Relaxed structures from a DFT study of Sn substituting for Ni at the Σ3 (112)[1-10] symmetric tilt grain boundary in CsCl-type NiAl

They can include metastable forms and reference structures, such as a clean host or a free molecule. Learned potentials proposed many of the starting structures, and made any amorphous part.

A periodic cell (Al64Ni63Sn), relaxed in r2SCAN:
128
Lattice="11.455 0 0 0 11.455 0 0 0 11.455" pbc="T T T"
Ni 0.001 2.832 0.004
Ni 2.879 2.875 0.004
Ni 5.728 2.86 0.004
Ni 8.578 2.874 0.003
Ni 0.001 5.724 0.004
Ni 2.864 5.723 0.004
Ni 5.728 5.724 0.004
Ni 8.592 5.724 0.004
Ni 0.001 8.616 0.004
Ni 2.879 8.573 0.004
Ni 5.728 8.587 0.004
Ni 8.577 8.573 0.003
Sn 0 11.451 0.004
Ni 2.835 11.451 0.003
Ni 5.728 11.451 0.004
Ni 8.621 11.451 0.004
Al 4.308 1.431 1.438
Al 7.148 1.431 1.438
Al 1.436 4.304 1.439
Al 4.303 4.299 1.435
Al 7.153 4.299 1.435
Al 10.021 4.304 1.438
Al 1.435 7.144 1.438
Al 4.303 7.148 1.435
Al 7.153 7.149 1.435
Al 10.021 7.144 1.439
Al 4.308 10.017 1.438
Al 7.148 10.017 1.438
Al 1.549 1.544 1.552
Al 9.908 1.545 1.552
Al 1.549 9.904 1.552
Al 9.907 9.903 1.552
Ni 0 11.451 2.84
Ni 0.001 2.875 2.883
Ni 2.919 2.914 2.923
Ni 5.728 2.869 2.876
Ni 8.537 2.914 2.923
Ni 0 5.724 2.867
Ni 2.873 5.724 2.877
Ni 5.728 5.724 2.863
Ni 8.583 5.724 2.877
Ni 2.919 8.533 2.922
Ni 8.537 8.533 2.923
Ni 0.001 8.573 2.883
Ni 5.728 8.579 2.876
Ni 2.879 11.452 2.883
Ni 5.728 11.452 2.867
Ni 8.578 11.451 2.882
Al 1.435 1.431 4.311
Al 4.304 1.427 4.307
Al 7.153 1.427 4.307
Al 10.021 1.431 4.311
Al 1.432 4.299 4.307
Al 4.312 4.308 4.315
Al 7.144 4.308 4.315
Al 10.025 4.299 4.307
Al 1.432 7.148 4.307
Al 4.312 7.139 4.315
Al 7.144 7.14 4.315
Al 10.024 7.149 4.307
Al 1.435 10.017 4.311
Al 4.304 10.02 4.306
Al 7.152 10.02 4.307
Al 10.021 10.016 4.311
Ni 0.001 2.86 5.731
Ni 2.874 2.869 5.731
Ni 5.728 2.856 5.731
Ni 8.583 2.869 5.731
Ni 0.001 5.724 5.731
Ni 2.861 5.724 5.731
Ni 5.728 5.724 5.731
Ni 8.596 5.723 5.731
Ni 0.001 8.587 5.731
Ni 2.874 8.579 5.731
Ni 5.728 8.591 5.731
Ni 8.583 8.579 5.731
Ni 0.001 11.451 5.731
Ni 2.865 11.451 5.731
Ni 5.728 11.451 5.731
Ni 8.592 11.451 5.731
Al 4.312 4.308 7.147
Al 7.144 4.308 7.147
Al 4.312 7.14 7.147
Al 7.144 7.14 7.147
Al 1.435 1.431 7.151
Al 4.304 1.427 7.156
Al 7.153 1.427 7.156
Al 10.021 1.431 7.151
Al 1.432 4.299 7.156
Al 10.025 4.299 7.156
Al 1.432 7.149 7.155
Al 10.024 7.148 7.155
Al 1.435 10.017 7.151
Al 4.304 10.021 7.156
Al 7.152 10.02 7.156
Al 10.021 10.017 7.151
Ni 2.92 2.914 8.539
Ni 8.537 2.914 8.54
Ni 2.919 8.533 8.54
Ni 8.537 8.533 8.54
Ni 0 2.874 8.58
Ni 5.729 2.869 8.586
Ni 0.001 5.724 8.595
Ni 2.873 5.724 8.585
Ni 5.728 5.724 8.599
Ni 8.583 5.724 8.586
Ni 0 8.573 8.58
Ni 5.728 8.579 8.586
Ni 0.001 11.451 8.623
Ni 2.879 11.452 8.58
Ni 5.728 11.451 8.595
Ni 8.578 11.451 8.58
Al 1.549 1.545 9.911
Al 9.908 1.544 9.91
Al 1.548 9.903 9.91
Al 9.908 9.904 9.911
Al 4.308 1.431 10.024
Al 7.148 1.43 10.024
Al 1.436 4.304 10.024
Al 4.303 4.299 10.028
Al 7.153 4.299 10.028
Al 10.021 4.304 10.024
Al 1.436 7.144 10.024
Al 4.303 7.149 10.028
Al 7.153 7.149 10.027
Al 10.021 7.144 10.024
Al 4.308 10.017 10.024
Al 7.148 10.017 10.024

A periodic cell (Al88Ni87Sn), relaxed in r2SCAN with the first 24 atoms held:
176
Lattice="8.0999 4.9602 0 -8.0999 4.9602 0 0 0 25.9508" pbc="T T T"
Al -1.013 0.835 0
Ni -5.063 3.319 0
Ni -1.013 3.319 0
Ni 3.037 3.319 0
Al -5.063 5.794 0
Al -1.012 5.795 0
Al 3.037 5.795 0
Ni -1.012 8.279 0
Al -3.038 2.48 1.306
Al 1.012 2.48 1.306
Ni -7.088 4.926 1.26
Ni -3.038 4.926 1.26
Ni 1.012 4.926 1.26
Ni 5.063 4.926 1.26
Al -3.037 7.44 1.306
Al 1.012 7.44 1.306
Al -3.038 2.48 24.645
Al 1.012 2.48 24.645
Al -3.037 7.44 24.645
Al 1.012 7.44 24.645
Ni -7.088 4.926 24.691
Ni -3.038 4.926 24.691
Ni 1.012 4.926 24.691
Ni 5.063 4.926 24.691
Ni -1.013 1.646 2.346
Ni -5.063 6.612 2.349
Ni -1.014 6.609 2.349
Ni 3.036 6.612 2.349
Al -5.064 4.143 2.376
Al -1.013 4.141 2.374
Al 3.038 4.143 2.376
Al -1.012 9.1 2.376
Al 1.012 0.839 3.549
Al 5.061 5.8 3.549
Ni -3.04 3.338 3.571
Ni 1.015 3.338 3.572
Ni 5.061 3.335 3.575
Al -3.039 5.801 3.553
Al 1.012 5.801 3.553
Ni 1.013 8.295 3.576
Al -1.014 2.5 4.692
Al 3.037 2.51 4.714
Ni -5.065 4.996 4.716
Ni -1.014 4.986 4.714
Ni 3.038 4.996 4.717
Ni 7.087 4.982 4.72
Al -1.013 7.462 4.705
Al 3.037 7.471 4.714
Ni 1.009 1.701 5.861
Al -3.042 4.178 5.889
Al 1.015 4.178 5.888
Al 5.054 4.176 5.891
Ni -3.037 6.664 5.871
Ni 1.009 6.664 5.872
Ni 5.063 6.661 5.861
Al 1.019 9.136 5.891
Al -1.014 0.86 7.038
Ni -1.014 3.316 7.011
Al -5.063 5.824 7.038
Al -1.014 5.831 7.043
Al 3.036 5.825 7.038
Ni -1.013 8.31 7.04
Ni -5.056 3.341 7.076
Ni 3.029 3.341 7.076
Al -3.027 2.532 8.221
Al 0.999 2.532 8.221
Ni -7.087 5.013 8.21
Ni -3.035 5.014 8.214
Ni 1.007 5.013 8.214
Ni 5.059 5.013 8.21
Al -3.033 7.496 8.221
Al 1.006 7.497 8.222
Al -1.014 4.133 9.283
Ni -5.113 6.661 9.349
Ni 3.085 6.661 9.349
Ni -1.014 1.673 9.369
Al -5.061 4.18 9.391
Al 3.034 4.18 9.391
Ni -1.014 6.624 9.409
Al -1.013 9.139 9.366
Al -3.162 5.883 10.488
Al 1.136 5.883 10.488
Al 1.016 0.864 10.566
Ni -3.018 3.382 10.638
Ni 0.991 3.382 10.638
Ni 5.039 3.368 10.598
Al 5.057 5.825 10.566
Ni 1.035 8.328 10.599
Al -1.013 7.687 11.644
Al -1.014 2.372 11.655
Al 3.024 2.515 11.659
Ni -5.073 5.027 11.716
Ni 3.047 5.027 11.716
Ni 7.088 5.036 11.695
Al 3.049 7.475 11.659
Sn -1.013 5.069 11.924
Ni 1.01 1.643 12.975
Al 5.054 4.131 12.98
Ni -3.066 6.592 12.957
Ni 1.039 6.593 12.956
Ni 5.062 6.603 12.975
Al 1.019 9.092 12.98
Al -3.233 4.064 13.092
Al 1.207 4.064 13.092
Ni 7.086 4.982 14.229
Al -1.014 2.47 14.296
Al 3.052 2.454 14.308
Ni -5.114 4.992 14.282
Ni 3.088 4.993 14.281
Al -1.014 7.424 14.282
Al 3.019 7.415 14.307
Ni -1.014 4.943 14.392
Ni 5.068 3.31 15.333
Ni 1.003 8.27 15.333
Al 0.989 0.817 15.384
Ni -3.042 3.292 15.391
Ni 1.013 3.291 15.391
Al -3.057 5.778 15.389
Al 1.03 5.777 15.388
Al 5.084 5.778 15.384
Al -1.014 9.078 16.544
Ni -1.014 1.622 16.584
Al -5.075 4.121 16.565
Al -1.014 4.105 16.616
Al 3.048 4.121 16.564
Ni -5.081 6.586 16.579
Ni -1.014 6.58 16.562
Ni 3.053 6.587 16.578
Al -3.038 2.465 17.739
Al 1.01 2.466 17.739
Ni -7.098 4.944 17.733
Ni -3.051 4.947 17.737
Ni 1.025 4.947 17.737
Ni 5.072 4.943 17.733
Al -3.038 7.427 17.71
Al 1.011 7.427 17.71
Al -1.014 0.808 18.909
Ni -5.069 3.282 18.877
Ni -1.014 3.277 18.906
Ni 3.043 3.283 18.877
Al -5.069 5.771 18.905
Al -1.013 5.772 18.901
Al 3.043 5.771 18.905
Ni -1.013 8.242 18.865
Ni 1.009 1.66 20.09
Al -3.042 4.135 20.058
Al 1.016 4.135 20.058
Al 5.065 4.132 20.054
Ni -3.04 6.621 20.075
Ni 1.013 6.621 20.074
Ni 5.063 6.62 20.091
Al 1.008 9.092 20.054
Al -1.014 2.477 21.248
Al 3.038 2.479 21.237
Ni -5.067 4.964 21.229
Ni -1.013 4.963 21.227
Ni 3.04 4.964 21.229
Ni 7.086 4.962 21.233
Al -1.013 7.438 21.232
Al 3.035 7.439 21.238
Al 1.012 0.822 22.401
Ni -3.041 3.32 22.377
Ni 1.015 3.319 22.377
Ni 5.064 3.319 22.374
Al -3.038 5.783 22.396
Al 1.012 5.783 22.396
Al 5.062 5.782 22.401
Ni 1.011 8.279 22.375
Ni -1.013 1.642 23.607
Al -5.064 4.133 23.573
Al -1.013 4.134 23.573
Al 3.038 4.133 23.573
Ni -5.062 6.603 23.603
Ni -1.012 6.602 23.6
Ni 3.036 6.603 23.603
Al -1.013 9.092 23.573

A periodic cell (Al88Ni87Sn), relaxed in r2SCAN with the first 24 atoms held:
176
Lattice="8.0999 4.9602 0 -8.0999 4.9602 0 0 0 25.9508" pbc="T T T"
Al -1.013 0.835 0
Ni -5.063 3.319 0
Ni -1.013 3.319 0
Ni 3.037 3.319 0
Al -5.063 5.794 0
Al -1.012 5.795 0
Al 3.037 5.795 0
Ni -1.012 8.279 0
Al -3.038 2.48 1.306
Al 1.012 2.48 1.306
Ni -7.088 4.926 1.26
Ni -3.038 4.926 1.26
Ni 1.012 4.926 1.26
Ni 5.063 4.926 1.26
Al -3.037 7.44 1.306
Al 1.012 7.44 1.306
Al -3.038 2.48 24.645
Al 1.012 2.48 24.645
Al -3.037 7.44 24.645
Al 1.012 7.44 24.645
Ni -7.088 4.926 24.691
Ni -3.038 4.926 24.691
Ni 1.012 4.926 24.691
Ni 5.063 4.926 24.691
Ni -1.015 1.647 2.344
Ni -5.064 6.608 2.348
Ni -1.012 6.608 2.349
Ni 3.038 6.607 2.344
Al -5.064 4.139 2.372
Al -1.011 4.139 2.372
Al 3.038 4.138 2.377
Al -1.013 9.099 2.378
Al -3.038 5.793 3.546
Al 5.062 5.789 3.548
Al 1.008 0.837 3.551
Ni -3.037 3.323 3.561
Ni 1.013 3.335 3.574
Ni 5.062 3.325 3.578
Al 1.016 5.797 3.551
Ni 1.012 8.295 3.574
Al -1.013 2.496 4.702
Al 3.034 2.499 4.714
Ni -5.071 4.985 4.707
Ni -1.006 4.984 4.707
Ni 3.038 4.982 4.721
Ni 7.085 4.981 4.722
Al -1.01 7.46 4.713
Al 3.037 7.456 4.702
Al -3.038 4.148 5.848
Ni 1.003 1.694 5.868
Al 1.013 4.165 5.896
Al 5.062 4.154 5.892
Ni -3.039 6.641 5.858
Ni 5.062 6.636 5.86
Ni 1.02 6.655 5.868
Al 1.011 9.126 5.896
Al -1.01 0.845 7.046
Ni -5.057 3.316 7.049
Ni -1.019 3.316 7.049
Al -5.074 5.811 7.033
Al -1.002 5.811 7.033
Al 3.034 5.805 7.047
Ni 3.033 3.321 7.077
Ni -1.009 8.282 7.077
Ni -3.038 4.962 8.1
Al -3.038 2.499 8.214
Al 1.002 2.51 8.225
Ni -7.084 4.993 8.225
Ni 1.008 4.992 8.225
Ni 5.062 4.994 8.199
Al -3.038 7.476 8.215
Al 1.022 7.471 8.225
Ni -1.026 1.663 9.383
Al -5.046 4.158 9.361
Al -1.03 4.158 9.361
Al 3.041 4.166 9.39
Ni -5.075 6.634 9.374
Ni -1.003 6.633 9.374
Ni 3.048 6.623 9.383
Al -1.016 9.126 9.39
Al -3.038 5.742 10.346
Al 1.008 0.856 10.574
Ni -3.038 3.304 10.585
Ni 5.063 3.29 10.644
Ni 0.944 3.374 10.571
Al 1.016 5.816 10.574
Al 5.062 5.779 10.563
Ni 1.081 8.334 10.57
Al 2.886 2.577 11.61
Al -0.861 7.538 11.61
Al -1.018 2.498 11.658
Ni -5.008 5.046 11.674
Ni -1.067 5.047 11.674
Ni 3.032 5.016 11.711
Ni 7.094 5.016 11.71
Al 3.042 7.458 11.658
Ni 0.981 1.678 12.974
Al -3.038 3.898 12.976
Al 0.948 4.175 12.976
Al 5.063 4.236 12.975
Sn -3.037 6.48 12.975
Ni 1.042 6.638 12.974
Ni 5.061 6.565 12.973
Al 1.076 9.135 12.975
Ni 3.031 5.013 14.238
Ni 7.093 5.014 14.238
Al -1.019 2.496 14.293
Al 2.885 2.574 14.341
Ni -5.008 5.044 14.276
Ni -1.069 5.044 14.276
Al -0.862 7.535 14.341
Al 3.041 7.456 14.293
Ni 5.06 3.289 15.306
Al 1.007 0.854 15.376
Ni -3.04 3.303 15.367
Ni 0.942 3.372 15.38
Al 1.016 5.814 15.376
Al 5.062 5.778 15.386
Ni 1.08 8.333 15.38
Al -3.039 5.741 15.604
Ni -1.026 1.662 16.568
Al -5.047 4.156 16.59
Al -1.031 4.157 16.589
Al 3.04 4.164 16.56
Ni -5.075 6.631 16.578
Ni -1.003 6.633 16.577
Ni 3.048 6.622 16.568
Al -1.017 9.125 16.56
Al -3.039 2.498 17.736
Al 1.001 2.509 17.725
Ni -7.084 4.991 17.726
Ni 1.008 4.991 17.726
Al -3.039 7.474 17.735
Al 1.021 7.469 17.725
Ni 5.062 4.993 17.751
Ni -3.039 4.96 17.851
Al -1.011 0.844 18.904
Ni -5.058 3.315 18.902
Ni -1.02 3.314 18.902
Ni 3.033 3.32 18.874
Al -5.074 5.81 18.918
Al -1.003 5.81 18.917
Al 3.033 5.804 18.904
Ni -1.009 8.28 18.873
Ni 1.003 1.693 20.082
Al -3.039 4.146 20.102
Al 1.013 4.164 20.055
Al 5.062 4.152 20.058
Ni -3.038 6.639 20.093
Ni 5.061 6.634 20.09
Ni 1.02 6.653 20.082
Al 1.01 9.124 20.055
Al -1.014 2.495 21.248
Al 3.034 2.498 21.237
Ni -5.071 4.983 21.243
Ni -1.006 4.983 21.243
Ni 3.038 4.981 21.229
Ni 7.085 4.981 21.229
Al -1.01 7.458 21.237
Al 3.037 7.455 21.248
Al 1.008 0.836 22.4
Ni -3.038 3.322 22.39
Ni 1.012 3.334 22.376
Ni 5.062 3.324 22.372
Al -3.038 5.792 22.405
Al 1.016 5.796 22.4
Al 5.062 5.788 22.402
Ni 1.011 8.294 22.376
Ni -1.014 1.647 23.606
Al -5.065 4.139 23.578
Al -1.012 4.139 23.578
Al 3.037 4.138 23.573
Ni -5.064 6.608 23.603
Ni -1.011 6.608 23.602
Ni 3.039 6.607 23.606
Al -1.013 9.098 23.573

A periodic cell (Al88Ni87Sn), relaxed in r2SCAN with the first 24 atoms held:
176
Lattice="8.0999 4.9602 0 -8.0999 4.9602 0 0 0 25.9508" pbc="T T T"
Al -1.013 0.835 0
Ni -5.063 3.319 0
Ni -1.013 3.319 0
Ni 3.037 3.319 0
Al -5.063 5.794 0
Al -1.012 5.795 0
Al 3.037 5.795 0
Ni -1.012 8.279 0
Al -3.038 2.48 1.306
Al 1.012 2.48 1.306
Ni -7.088 4.926 1.26
Ni -3.038 4.926 1.26
Ni 1.012 4.926 1.26
Ni 5.063 4.926 1.26
Al -3.037 7.44 1.306
Al 1.012 7.44 1.306
Al -3.038 2.48 24.645
Al 1.012 2.48 24.645
Al -3.037 7.44 24.645
Al 1.012 7.44 24.645
Ni -7.088 4.926 24.691
Ni -3.038 4.926 24.691
Ni 1.012 4.926 24.691
Ni 5.063 4.926 24.691
Ni -5.065 6.602 2.342
Ni -1.011 6.602 2.343
Ni -1.014 1.642 2.35
Al -5.063 4.131 2.375
Al -1.013 4.13 2.375
Al 3.036 4.134 2.378
Ni 3.036 6.603 2.35
Al -1.011 9.094 2.379
Al -3.039 5.775 3.532
Al 1.012 0.824 3.554
Ni -3.038 3.31 3.581
Ni 1.007 3.32 3.575
Ni 5.062 3.316 3.572
Al 1.011 5.783 3.554
Al 5.061 5.78 3.554
Ni 1.017 8.28 3.575
Al -1.011 2.48 4.718
Al 3.031 2.483 4.706
Ni -5.058 4.964 4.714
Ni -1.02 4.964 4.714
Ni 3.033 4.965 4.727
Ni 7.089 4.965 4.727
Al -1.008 7.443 4.706
Al 3.034 7.44 4.718
Ni -3.039 6.609 5.805
Ni 1.018 1.665 5.876
Al -3.039 4.133 5.899
Al 1.004 4.134 5.888
Al 5.061 4.141 5.889
Ni 1.003 6.625 5.876
Ni 5.061 6.627 5.873
Al 1.019 9.095 5.889
Al -1.013 0.82 7.048
Al -5.05 5.776 7.043
Al -1.029 5.776 7.043
Al 3.035 5.78 7.048
Ni -5.058 3.29 7.085
Ni -1.02 3.29 7.084
Ni 3.028 3.29 7.07
Ni -1.005 8.251 7.069
Al -3.039 7.38 8.099
Al -3.039 2.466 8.238
Al 1.004 2.458 8.238
Ni -3.039 4.939 8.233
Ni 5.061 4.94 8.229
Ni -7.037 4.959 8.185
Ni 0.96 4.958 8.185
Al 1.018 7.418 8.239
Al 2.897 4.15 9.329
Al -0.873 9.11 9.329
Ni -1.009 1.614 9.394
Al -5.067 4.098 9.404
Al -1.01 4.098 9.403
Ni -5.06 6.58 9.412
Ni -1.02 6.58 9.412
Ni 3.03 6.574 9.394
Al 0.995 0.764 10.594
Ni 0.994 3.259 10.634
Al -3.038 5.6 10.599
Al 1.028 5.724 10.595
Al 5.061 5.919 10.585
Ni 1.03 8.218 10.635
Ni -3.038 3.278 10.665
Sn 5.062 3.292 10.708
Al -1.006 2.402 11.702
Ni -5.073 4.882 11.704
Ni -1.001 4.882 11.703
Ni 3.075 4.887 11.713
Ni 7.051 4.886 11.713
Al 3.029 7.363 11.703
Al 2.848 2.298 11.791
Al -0.826 7.258 11.791
Al -3.038 4.15 13.011
Al 1.013 4.126 13
Ni -3.04 6.641 12.991
Ni 5.06 6.628 13.006
Al 1.011 9.087 13
Ni 0.937 1.627 13.06
Ni 1.084 6.588 13.06
Al 5.061 4.221 13.228
Ni -5.067 5.092 14.238
Ni -1.011 5.092 14.237
Al -1.027 2.571 14.316
Al 3.041 2.574 14.346
Ni 3.015 5.082 14.272
Ni 7.107 5.083 14.271
Al -1.02 7.534 14.346
Al 3.048 7.531 14.316
Al 1.02 0.885 15.414
Ni -3.039 3.389 15.369
Ni 1.004 3.379 15.369
Al -3.039 5.846 15.39
Al 1.002 5.846 15.414
Al 5.061 5.866 15.425
Ni 1.017 8.34 15.369
Ni 5.06 3.37 15.453
Ni -1.006 1.708 16.588
Al -5.062 4.203 16.562
Al -1.016 4.203 16.562
Al 3.026 4.206 16.584
Ni -5.055 6.66 16.594
Ni -1.023 6.66 16.594
Ni 3.028 6.668 16.589
Al -1.004 9.166 16.584
Al -3.039 2.536 17.731
Al 1.014 2.538 17.734
Ni -3.038 5.009 17.743
Al 1.009 7.498 17.734
Ni -7.079 5.016 17.751
Ni 1.003 5.016 17.751
Ni 5.062 5.012 17.758
Al -3.039 7.488 17.761
Al -1.01 0.87 18.914
Ni -5.063 3.343 18.882
Ni -1.014 3.343 18.882
Ni 3.032 3.343 18.897
Al -5.06 5.828 18.917
Al -1.017 5.828 18.917
Al 3.033 5.831 18.914
Ni -1.009 8.303 18.896
Ni 1.013 1.708 20.09
Al -3.039 4.177 20.061
Al 1.008 4.18 20.065
Al 5.062 4.178 20.069
Ni -3.039 6.662 20.1
Ni 1.009 6.668 20.089
Ni 5.061 6.664 20.084
Al 1.015 9.14 20.065
Al -1.014 2.512 21.241
Al 3.036 2.512 21.247
Ni -5.061 4.996 21.237
Ni -1.016 4.997 21.237
Ni 3.034 4.997 21.235
Ni 7.088 4.997 21.235
Al -1.013 7.472 21.246
Al 3.037 7.473 21.24
Al 1.013 0.844 22.401
Ni -3.039 3.338 22.378
Ni 1.01 3.34 22.378
Ni 5.062 3.34 22.381
Al -3.038 5.802 22.405
Al 1.011 5.804 22.401
Al 5.062 5.803 22.4
Ni 1.013 8.3 22.378
Ni -1.013 1.652 23.602
Al -5.063 4.144 23.576
Al -1.014 4.143 23.576
Al 3.037 4.144 23.576
Ni -5.063 6.612 23.605
Ni -1.012 6.612 23.605
Ni 3.037 6.613 23.602
Al -1.013 9.104 23.576

A periodic cell (Al88Ni87Sn), relaxed in r2SCAN with the first 24 atoms held:
176
Lattice="8.0999 4.9602 0 -8.0999 4.9602 0 0 0 25.9508" pbc="T T T"
Al -1.013 0.835 0
Ni -5.063 3.319 0
Ni -1.013 3.319 0
Ni 3.037 3.319 0
Al -5.063 5.794 0
Al -1.012 5.795 0
Al 3.037 5.795 0
Ni -1.012 8.279 0
Al -3.038 2.48 1.306
Al 1.012 2.48 1.306
Ni -7.088 4.926 1.26
Ni -3.038 4.926 1.26
Ni 1.012 4.926 1.26
Ni 5.063 4.926 1.26
Al -3.037 7.44 1.306
Al 1.012 7.44 1.306
Al -3.038 2.48 24.645
Al 1.012 2.48 24.645
Al -3.037 7.44 24.645
Al 1.012 7.44 24.645
Ni -7.088 4.926 24.691
Ni -3.038 4.926 24.691
Ni 1.012 4.926 24.691
Ni 5.063 4.926 24.691
Al -1.013 4.129 2.346
Ni -5.068 6.615 2.349
Ni -1.014 6.603 2.343
Ni -1.014 1.64 2.353
Al -5.063 4.146 2.378
Al 3.037 4.145 2.378
Ni 3.041 6.615 2.35
Al -1.013 9.098 2.375
Al -3.048 5.806 3.544
Al 1.02 5.806 3.544
Al 1.015 0.842 3.555
Ni -3.032 3.338 3.569
Ni 1.006 3.338 3.569
Ni 5.058 3.341 3.58
Al 5.058 5.802 3.555
Ni 1.016 8.301 3.58
Ni -1.014 4.969 4.624
Al -1.014 2.503 4.712
Al 3.028 2.512 4.708
Ni -5.058 5 4.729
Ni 3.03 5 4.729
Ni 7.086 5 4.715
Al -1.014 7.477 4.7
Al 3.045 7.472 4.709
Ni 1.003 1.705 5.88
Al -3.024 4.177 5.884
Al 0.997 4.176 5.885
Al 5.062 4.183 5.894
Ni -3.047 6.672 5.86
Ni 1.018 6.671 5.86
Ni 5.068 6.666 5.88
Al 1.011 9.143 5.894
Al -1.014 5.753 6.864
Ni -5.001 3.364 7.041
Ni 2.975 3.363 7.041
Al -1.014 0.847 7.052
Ni -1.014 3.314 7.082
Al -5.067 5.822 7.056
Al 3.039 5.823 7.057
Ni -1.014 8.267 7.091
Al -3.045 2.51 8.247
Al 1.017 2.51 8.246
Ni -7.081 4.999 8.233
Ni -3.014 5.014 8.242
Ni 0.986 5.015 8.242
Ni 5.054 4.998 8.233
Al -3.193 7.534 8.16
Al 1.167 7.535 8.16
Ni -1.014 1.65 9.41
Al -1.013 3.976 9.422
Al -5.06 4.157 9.424
Al 3.034 4.157 9.425
Ni -5.077 6.618 9.413
Sn -1.013 6.6 9.404
Ni 3.05 6.617 9.414
Al -1.013 9.255 9.421
Al 1.014 0.834 10.608
Ni -3.044 3.313 10.643
Ni 1.02 3.313 10.643
Ni 5.078 3.302 10.644
Al 5.06 5.794 10.609
Ni 0.997 8.262 10.645
Al -3.189 5.735 10.716
Al 1.162 5.736 10.717
Al -1.013 2.5 11.709
Al 3.032 2.49 11.702
Ni -1.013 5.028 11.696
Ni 7.088 5.027 11.739
Al 3.042 7.45 11.703
Ni -5.133 4.976 11.782
Ni 3.107 4.976 11.782
Al -1.013 7.545 11.889
Ni 1.006 1.651 12.996
Al -3.035 4.13 13.013
Al 1.008 4.13 13.013
Al 5.065 4.137 13.027
Ni -3.036 6.614 13.03
Ni 1.007 6.614 13.03
Ni 5.066 6.611 12.996
Al 1.008 9.098 13.027
Al -1.014 2.48 14.312
Al 3.031 2.497 14.312
Ni -5.056 5.013 14.276
Ni -1.014 5.001 14.254
Ni 3.028 5.013 14.276
Ni 7.086 4.985 14.267
Al 3.04 7.457 14.312
Al -1.014 7.436 14.408
Al 1.011 0.833 15.387
Ni -3.034 3.32 15.358
Ni 1.006 3.321 15.358
Ni 5.048 3.325 15.375
Al -3.037 5.789 15.401
Al 1.01 5.79 15.401
Al 5.062 5.793 15.388
Ni 1.023 8.286 15.375
Ni -1.014 1.644 16.584
Al -5.057 4.146 16.568
Al -1.014 4.137 16.563
Al 3.03 4.146 16.568
Ni -5.064 6.61 16.584
Ni -1.013 6.588 16.627
Ni 3.037 6.61 16.584
Al -1.013 9.104 16.579
Al -3.037 2.483 17.726
Al 1.01 2.483 17.725
Ni -7.085 4.962 17.736
Ni -3.033 4.959 17.742
Ni 1.007 4.96 17.742
Ni 5.059 4.962 17.736
Al -3.042 7.444 17.734
Al 1.015 7.445 17.734
Al -1.014 0.824 18.907
Ni -5.058 3.3 18.88
Ni -1.013 3.295 18.883
Ni 3.032 3.3 18.88
Al -5.062 5.787 18.908
Al -1.013 5.781 18.926
Al 3.036 5.787 18.908
Ni -1.013 8.255 18.89
Ni 1.011 1.673 20.084
Al -3.038 4.145 20.061
Al 1.011 4.145 20.061
Al 5.059 4.146 20.058
Ni -3.041 6.634 20.091
Ni 1.014 6.634 20.091
Ni 5.062 6.633 20.085
Al 1.014 9.106 20.058
Al -1.013 2.485 21.241
Al 3.035 2.489 21.24
Ni -5.063 4.974 21.232
Ni -1.014 4.969 21.238
Ni 3.036 4.973 21.232
Ni 7.086 4.969 21.228
Al -1.013 7.446 21.244
Al 3.038 7.449 21.24
Al 1.011 0.828 22.399
Ni -3.037 3.325 22.378
Ni 1.011 3.325 22.378
Ni 5.061 3.325 22.377
Al -3.039 5.788 22.402
Al 1.012 5.788 22.402
Al 5.062 5.788 22.399
Ni 1.013 8.285 22.377
Ni -1.013 1.644 23.605
Al -5.063 4.136 23.574
Al -1.013 4.135 23.576
Al 3.037 4.136 23.575
Ni -5.063 6.606 23.604
Ni -1.013 6.604 23.605
Ni 3.038 6.606 23.603
Al -1.013 9.096 23.573
